Relaxed structures from a DFT study of these cases:
- Mo(CO)6 adsorbed on amorphous InGaZnO4 with 6.9 OH per nm²
- the reaction Mo(CO)6 → Mo(CO)5* + CO on amorphous InGaZnO4 with 6.9 OH per nm²

They can include metastable forms and reference structures, such as a clean host or a free molecule. Learned potentials proposed many of the starting structures, and made any amorphous part.

A slab (C6Ga12H14In12MoO61Zn12), relaxed in r2SCAN+rVV10 with the first 49 atoms held:
118
Lattice="10.829 0 0 0.3179 10.7511 0 0 0 32.5" pbc="T T F"
H 6.159 1.301 6.038
H 9.985 6.903 6
O 6.706 1.677 6.732
H 1.832 8.44 6.737
O 10.09 6.826 6.95
O 8.868 9.608 7.05
H 6.772 5.285 7.134
O 2.513 8.651 7.381
H 3.297 10.146 7.561
Zn 3.717 7.121 7.902
Zn 6.086 3.032 8.03
O 6.423 4.947 7.963
O 2.601 5.678 8.016
In 7.698 0.346 8.124
Zn 0.766 6.134 8.088
Ga 9.493 8.29 8.071
O 3.888 10.652 8.162
O 5.386 7.717 8.442
O 4.489 2.702 9.114
O 0.259 7.92 9.051
O 1.716 3.176 9.243
Zn 1.709 9.127 9.236
Ga 4.83 9.322 9.173
O 7.258 2.042 9.269
In 2.622 1.39 9.402
H 9.552 5.044 9.396
O 10.501 5.272 9.447
O 6.345 10.305 9.376
O 8.415 7.617 9.45
In 3.377 4.463 9.578
In 6.727 6.307 9.645
O 9.246 10.39 9.787
O 0.994 0.127 9.881
O 3.435 8.628 10.243
In 5.629 1.426 10.6
O 8.09 4.944 10.619
O 4.987 5.459 10.582
Ga 10.218 0.599 10.681
O 9.913 2.411 10.734
Zn 8.079 2.971 10.749
In 10.23 7.105 10.838
In 7.68 9.351 10.783
In 0.573 3.853 10.89
O 3.678 0.929 11.12
O 2.184 5.177 11.183
Zn 4.381 7.154 11.381
O 6.286 7.765 11.385
O 6.467 2.804 11.964
Zn 2.419 8.978 11.968
O 0.556 8.511 11.88
O 6.577 0.072 11.974
O 1.537 2.357 12.133
O 10.405 5.543 12.208
Zn 5.683 4.574 12.28
Ga 8.684 4.992 12.432
O 9.959 0.335 12.522
O 8.751 8.312 12.481
Ga 2.894 1.195 12.866
O 3.311 7.33 12.905
Ga 7.086 7.54 13.069
Ga 10.274 9.33 13.105
O 8.907 3.312 13.18
O 7.184 5.717 13.212
In 2.323 5.434 13.275
O 3.046 10.116 13.314
In 10.737 2.169 13.446
In 6.544 1.255 13.608
O 4.267 4.601 13.633
O 4.446 1.655 13.89
O 6.014 8.428 14.235
Zn 4.099 8.618 14.164
O 1.59 1.314 14.478
O 0.977 4.082 14.511
Ga 4.75 3.255 14.752
O 1.368 6.608 14.82
O 10.776 9.571 14.852
O 7.428 0.006 15.048
O 6.615 2.954 15.013
Ga 8.415 3.404 14.986
Zn 1.847 10.26 15.135
H 1.876 7.292 15.297
O 9.719 2.133 15.425
O 9.139 5.003 15.502
Ga 0.231 5.399 15.728
Ga 6.906 9.229 15.652
Zn 9.191 0.335 15.775
O 2.953 8.78 15.776
O 8.234 8.016 15.98
In 1.532 2.602 16.07
O 3.652 3.212 16.275
Zn 10.205 8.52 16.445
O 4.418 6.229 16.489
H 3.595 9.038 16.459
H 3.641 4.065 16.727
Ga 8.537 6.346 16.67
O 5.548 9.52 16.841
O 10.365 6.699 16.964
O 1.313 0.79 17.102
O 1.032 4.338 17.145
H 5.656 10.363 17.29
O 9.971 10.179 17.425
C 4.359 6.525 17.594
H 10.82 10.602 17.645
H 1.914 0.612 17.831
O 7.301 5.688 17.797
H 0.679 4.459 18.032
H 7.489 4.775 18.035
O 3.088 9.842 19.097
C 3.488 8.783 19.27
O 7.169 8.311 19.42
C 6.154 7.8 19.471
Mo 4.275 6.93 19.601
C 2.41 6.107 19.741
O 1.368 5.643 19.843
C 5.166 5.099 19.89
O 5.672 4.083 20.02
C 4.258 7.258 21.63
O 4.252 7.432 22.758

A slab (Ga12H14In12O55Zn12), relaxed in r2SCAN+rVV10 with the first 49 atoms held:
105
Lattice="10.829 0 0 0.3179 10.7511 0 0 0 32.5" pbc="T T F"
H 6.159 1.301 6.038
H 9.985 6.903 6
O 6.706 1.677 6.732
H 1.832 8.44 6.737
O 10.09 6.826 6.95
O 8.868 9.608 7.05
H 6.772 5.285 7.134
O 2.513 8.651 7.381
H 3.297 10.146 7.561
Zn 3.717 7.121 7.902
Zn 6.086 3.032 8.03
O 6.423 4.947 7.963
O 2.601 5.678 8.016
In 7.698 0.346 8.124
Zn 0.766 6.134 8.088
Ga 9.493 8.29 8.071
O 3.888 10.652 8.162
O 5.386 7.717 8.442
O 4.489 2.702 9.114
O 0.259 7.92 9.051
O 1.716 3.176 9.243
Zn 1.709 9.127 9.236
Ga 4.83 9.322 9.173
O 7.258 2.042 9.269
In 2.622 1.39 9.402
H 9.552 5.044 9.396
O 10.501 5.272 9.447
O 6.345 10.305 9.376
O 8.415 7.617 9.45
In 3.377 4.463 9.578
In 6.727 6.307 9.645
O 9.246 10.39 9.787
O 0.994 0.127 9.881
O 3.435 8.628 10.243
In 5.629 1.426 10.6
O 8.09 4.944 10.619
O 4.987 5.459 10.582
Ga 10.218 0.599 10.681
O 9.913 2.411 10.734
Zn 8.079 2.971 10.749
In 10.23 7.105 10.838
In 7.68 9.351 10.783
In 0.573 3.853 10.89
O 3.678 0.929 11.12
O 2.184 5.177 11.183
Zn 4.381 7.154 11.381
O 6.286 7.765 11.385
O 6.467 2.804 11.964
Zn 2.419 8.978 11.968
O 0.558 8.511 11.877
O 6.575 0.073 11.972
O 1.54 2.36 12.14
O 10.406 5.54 12.209
Zn 5.682 4.576 12.284
Ga 8.685 4.986 12.434
O 9.964 0.336 12.521
O 8.758 8.31 12.47
Ga 2.897 1.198 12.865
O 3.305 7.33 12.902
Ga 7.095 7.54 13.068
Ga 10.275 9.33 13.1
O 8.906 3.304 13.183
O 7.187 5.716 13.211
In 2.317 5.436 13.276
O 3.052 10.117 13.314
In 10.74 2.168 13.451
In 6.546 1.26 13.603
O 4.274 4.623 13.653
O 4.445 1.668 13.886
O 6.017 8.44 14.217
Zn 4.11 8.618 14.157
O 1.591 1.306 14.49
O 0.978 4.077 14.517
Ga 4.754 3.261 14.757
O 1.365 6.597 14.831
O 10.798 9.57 14.84
O 7.457 0.014 15.02
O 6.615 2.954 15.016
Ga 8.415 3.397 14.991
Zn 1.872 10.241 15.116
H 1.874 7.289 15.3
O 9.73 2.135 15.434
O 9.131 5 15.493
Ga 6.92 9.243 15.628
Ga 0.217 5.393 15.734
Zn 9.213 0.329 15.762
O 2.945 8.731 15.756
O 8.265 8.028 15.882
In 1.533 2.601 16.074
O 3.653 3.226 16.28
Zn 10.217 8.507 16.416
H 3.555 8.932 16.483
Ga 8.502 6.366 16.626
H 3.681 4.043 16.793
O 5.559 9.556 16.792
O 10.334 6.691 16.963
O 1.361 0.798 17.144
O 0.995 4.321 17.162
O 9.992 10.167 17.409
H 5.734 10.315 17.355
H 10.841 10.581 17.642
O 7.179 5.811 17.695
H 2.014 0.659 17.837
H 0.561 4.389 18.016
H 7.347 4.944 18.073
